Relaxed point defects in Tm2O3 (C2/m)

Each is one defect in a periodic cell, named by the atoms that it adds and removes. Nearby atoms may have rearranged, and its site needn't be the most stable one. Unless it was free, the lattice is the bulk crystal's, which may come from another functional.

F in place of one O atom (FO44Tm30, charge -1), loosely relaxed in r2SCAN:
75
Lattice="5.3645 1.7021 8.2972 1.4907 6.8084 -8.2952 -6.8552 8.5105 -0.002" pbc="T T T"
Tm -2.975 11.912 -7.182
Tm 0.781 8.504 -6.771
O -4.035 13.62 -5.981
O 0.571 6.802 -5.464
O 0.564 10.205 -5.459
O -1.933 8.494 -5.186
O -1.928 11.894 -5.185
Tm 2.628 6.795 -4.279
Tm -4.239 11.893 -4.286
Tm -1.126 6.799 -4.046
Tm -1.137 10.197 -4.032
Tm -1.108 13.568 -4.041
O 3.426 8.501 -3.159
O -3.418 10.224 -3.143
O -3.517 13.598 -3.126
O 0.92 3.373 -2.868
O 0.925 6.812 -2.852
O 0.93 10.201 -2.835
O -1.302 5.09 -2.367
O -1.333 8.5 -2.396
O -1.313 11.912 -2.382
O -1.317 15.318 -2.339
Tm 0.742 5.089 -1.572
Tm 0.672 8.492 -1.526
Tm -6.145 10.2 -1.543
Tm 0.707 11.913 -1.531
Tm -2.451 13.654 -1.189
Tm -2.432 6.78 -1.146
Tm 4.438 8.514 -1.148
Tm -2.393 10.206 -1.095
O 2.423 5.077 -0.258
O -4.389 6.838 -0.267
O 2.426 8.513 -0.29
O -4.411 10.19 -0.316
O 2.437 11.886 -0.273
O -0.062 3.386 -0.042
O 0.055 6.759 0.001
O 6.819 8.507 -0.011
O -0.075 10.2 -0.007
O 0.072 13.642 0.01
O -2.451 5.083 0.235
O 4.397 6.812 0.245
O -2.386 12.048 0.164
O 4.407 10.199 0.266
Tm 2.519 3.357 1.144
Tm 2.375 6.797 1.109
Tm 2.397 10.196 1.138
Tm -4.34 8.519 1.151
F -2.598 9.979 1.38
Tm -0.72 5.103 1.51
Tm 6.135 6.793 1.518
Tm -0.824 8.529 1.543
Tm -0.797 11.841 1.591
O 1.35 1.715 2.318
O 1.33 5.068 2.327
O 1.288 8.482 2.279
O 1.304 11.912 2.304
O -0.924 6.799 2.838
O -0.928 13.611 2.828
O -0.779 10.188 2.979
O 3.509 3.419 3.136
O 3.436 6.805 3.109
O -3.446 8.437 3.222
Tm 1.125 3.398 4.025
Tm 1.128 6.797 4.009
Tm 1.16 10.203 4.06
Tm -2.603 10.189 4.248
Tm 4.239 5.116 4.26
O 1.923 5.101 5.149
O 1.924 8.476 5.141
O -0.552 6.797 5.453
O -0.54 10.2 5.5
O 4.027 3.383 5.947
Tm -0.763 8.502 6.769
Tm 2.959 5.086 7.154

F in place of one O atom (FO89Tm60, charge +1), relaxed in r2SCAN:
150
Lattice="-5.3645 8.5105 -8.2972 -5.3645 -8.5105 -8.2972 -13.7103 0 -0.004" pbc="T T T"
O -10.723 -0.002 -16.553
O -20.017 -0.002 -16.342
Tm -22.024 -0.002 -15.497
Tm -18.298 -0.002 -15.067
O -9.394 -1.698 -14.264
O -16.252 -0.002 -14.26
O -9.394 1.694 -14.264
O -18.511 -1.697 -13.756
O -18.51 1.693 -13.756
O -11.617 -0.002 -13.618
O -14.138 -1.717 -13.49
O -21.021 -0.002 -13.452
O -14.138 1.711 -13.49
Tm -16.476 -1.714 -12.567
Tm -9.481 -0.002 -12.612
Tm -16.475 1.71 -12.567
Tm -9.595 -3.407 -12.541
Tm -9.595 3.403 -12.541
Tm -13.468 -0.003 -12.386
Tm -13.339 -3.406 -12.332
Tm -20.191 -1.711 -12.332
Tm -20.189 1.705 -12.332
Tm -13.339 3.401 -12.332
O -15.669 -0.002 -11.453
O -8.822 -5.112 -11.419
O -15.66 -3.395 -11.43
O -8.833 -1.692 -11.418
O -8.836 1.687 -11.416
O -15.659 3.39 -11.43
O -8.822 5.108 -11.419
O -18.154 -5.107 -11.138
O -11.293 -3.399 -11.122
O -18.156 -1.708 -11.148
O -18.155 1.703 -11.148
O -11.294 3.395 -11.123
O -18.154 5.101 -11.138
F -11.196 -0.003 -11.045
O -13.505 -1.654 -10.67
O -13.504 1.649 -10.67
O -13.538 -5.102 -10.636
O -20.407 -3.4 -10.637
O -20.402 -0.002 -10.641
O -20.407 3.395 -10.637
O -13.538 5.098 -10.636
Tm -11.481 -5.132 -9.854
Tm -11.481 5.128 -9.853
Tm -18.356 -6.805 -9.832
Tm -18.356 -3.405 -9.835
Tm -18.351 -0.002 -9.841
Tm -18.356 3.4 -9.834
Tm -18.356 6.799 -9.832
Tm -11.527 -1.79 -9.737
Tm -11.525 1.786 -9.738
Tm -14.63 -6.809 -9.444
Tm -7.776 -5.109 -9.424
Tm -14.646 -3.413 -9.441
Tm -7.776 -1.702 -9.428
Tm -14.625 -0.002 -9.439
Tm -7.776 1.697 -9.428
Tm -14.645 3.408 -9.44
Tm -7.776 5.105 -9.424
Tm -14.63 6.804 -9.445
O -16.629 -6.805 -8.566
O -9.78 -5.101 -8.553
O -16.635 -3.407 -8.56
O -16.628 -0.002 -8.567
O -16.635 3.402 -8.56
O -9.78 5.097 -8.553
O -16.629 6.801 -8.566
O -9.774 -1.707 -8.544
O -9.774 1.702 -8.543
O -12.208 -6.806 -8.303
O -5.365 -5.115 -8.28
O -12.22 -3.383 -8.31
O -19.072 -1.704 -8.302
O -12.215 -0.002 -8.306
O -19.071 1.699 -8.302
O -12.22 3.378 -8.311
O -5.365 5.111 -8.28
O -12.208 6.801 -8.302
O -14.646 -1.707 -8.057
O -14.646 1.702 -8.056
O -7.798 -6.815 -8.024
O -14.656 -5.102 -8.046
O -7.795 -3.405 -8.031
O -7.803 -0.002 -8.033
O -7.795 3.401 -8.031
O -14.656 5.097 -8.046
O -7.798 6.81 -8.024
Tm -9.814 -6.808 -7.174
Tm -16.66 -5.108 -7.157
Tm -16.654 -1.703 -7.165
Tm -16.654 1.699 -7.165
Tm -16.66 5.104 -7.157
Tm -9.814 6.804 -7.174
Tm -9.788 -3.41 -7.14
Tm -9.807 -0.002 -7.147
Tm -9.788 3.406 -7.139
Tm -12.949 -5.112 -6.754
Tm -6.085 -0.002 -6.754
Tm -12.95 5.108 -6.753
Tm -6.095 -6.821 -6.718
Tm -6.083 -3.409 -6.745
Tm -12.977 -1.703 -6.709
Tm -12.975 1.699 -6.71
Tm -6.083 3.405 -6.745
Tm -6.095 6.817 -6.718
O -10.899 -5.107 -5.962
O -4.027 -3.404 -5.957
O -10.905 -1.711 -5.958
O -4.025 -0.003 -5.963
O -10.904 1.706 -5.958
O -4.027 3.399 -5.957
O -10.899 5.102 -5.962
O -6.279 -1.703 -5.451
O -6.279 1.698 -5.451
O -6.272 -5.109 -5.432
O -13.142 -3.42 -5.444
O -13.136 -0.001 -5.427
O -13.142 3.415 -5.444
O -6.272 5.105 -5.432
O -15.621 -5.114 -5.164
O -8.757 -3.412 -5.165
O -15.591 -1.705 -5.183
O -8.769 -0.003 -5.168
O -15.593 1.7 -5.182
O -8.757 3.408 -5.165
O -15.621 5.109 -5.164
Tm -11.092 -3.409 -4.251
Tm -4.231 -1.702 -4.261
Tm -4.23 1.698 -4.262
Tm -11.092 3.404 -4.251
Tm -11.09 -0.002 -4.243
Tm -14.84 -3.41 -4.035
Tm -7.979 -1.703 -4.047
Tm -14.84 -0.002 -4.025
Tm -7.979 1.698 -4.047
Tm -14.84 3.404 -4.035
O -10.302 -1.709 -3.131
O -3.445 -0.002 -3.133
O -10.302 1.705 -3.131
O -5.932 -1.699 -2.858
O -5.931 1.694 -2.858
O -12.789 -0.003 -2.829
O -15.042 -1.706 -2.332
O -8.18 -0.002 -2.342
O -15.042 1.701 -2.332
Tm -6.126 -0.002 -1.558
Tm -2.416 -0.002 -1.132
O -4.418 -0.002 -0.268

F in place of one O atom (FO44Tm30, charge -1), relaxed in HSE06:
75
Lattice="5.3645 1.7021 8.2972 1.4907 6.8084 -8.2952 -6.8552 8.5105 -0.002" pbc="T T T"
O 1.496 6.807 -8.242
Tm -2.97 11.918 -7.166
Tm 0.803 8.585 -6.788
O -4.077 13.638 -6.018
O 0.577 10.279 -5.485
O 0.573 7.078 -5.372
O -1.946 8.511 -5.171
O -1.959 11.936 -5.173
Tm 2.63 6.748 -4.311
Tm -4.332 11.979 -4.281
Tm -1.14 6.755 -4.056
Tm -1.147 10.216 -4.078
Tm -1.152 13.606 -4.037
O 3.403 8.495 -3.152
O -3.406 10.21 -3.167
O -3.417 13.618 -3.091
O 0.925 10.212 -2.855
O 0.942 3.182 -2.831
F 1.057 6.994 -2.699
O -1.299 8.484 -2.352
O -1.295 11.913 -2.352
O -1.295 5.13 -2.299
O -1.357 15.335 -2.324
Tm 0.798 5 -1.724
Tm 0.774 11.963 -1.608
Tm -6.185 10.127 -1.495
Tm 0.656 8.657 -1.407
Tm -2.447 10.225 -1.187
Tm -2.403 6.809 -1.15
Tm 4.421 8.507 -1.14
Tm -2.384 13.628 -1.116
O 2.435 5.117 -0.305
O -4.411 6.808 -0.292
O 2.445 8.53 -0.259
O -4.421 10.219 -0.286
O 2.448 11.908 -0.268
O 0.004 3.443 -0.071
O 0.005 13.547 -0.06
O -0.007 6.872 -0.01
O 0.001 10.208 -0.016
O -2.447 8.528 0.237
O -2.445 11.899 0.232
O -2.453 5.112 0.259
O 4.438 6.819 0.297
O 4.427 10.226 0.255
Tm 2.436 3.419 1.13
Tm 2.398 6.81 1.1
Tm -4.465 8.516 1.099
Tm 2.443 10.225 1.161
Tm -0.679 5.136 1.461
Tm -0.682 11.878 1.459
Tm -0.768 8.502 1.577
Tm 6.009 6.881 1.824
O 1.363 1.735 2.284
O 1.343 5.127 2.304
O 1.298 8.516 2.318
O 1.34 11.895 2.301
O -0.937 6.792 2.831
O -0.944 10.215 2.839
O -0.941 13.462 2.778
O 3.412 3.423 3.145
O 3.461 6.821 3.053
O -3.444 8.495 3.121
Tm 1.157 3.406 4.031
Tm 1.12 6.822 4.016
Tm 1.128 10.227 4.047
Tm 4.353 5.162 4.244
Tm -2.648 10.232 4.251
O 1.972 8.498 5.119
O 1.867 5.141 5.182
O -0.58 6.865 5.427
O -0.574 10.162 5.472
O 4.001 3.382 5.969
Tm -0.843 8.496 6.838
Tm 2.956 5.114 7.141
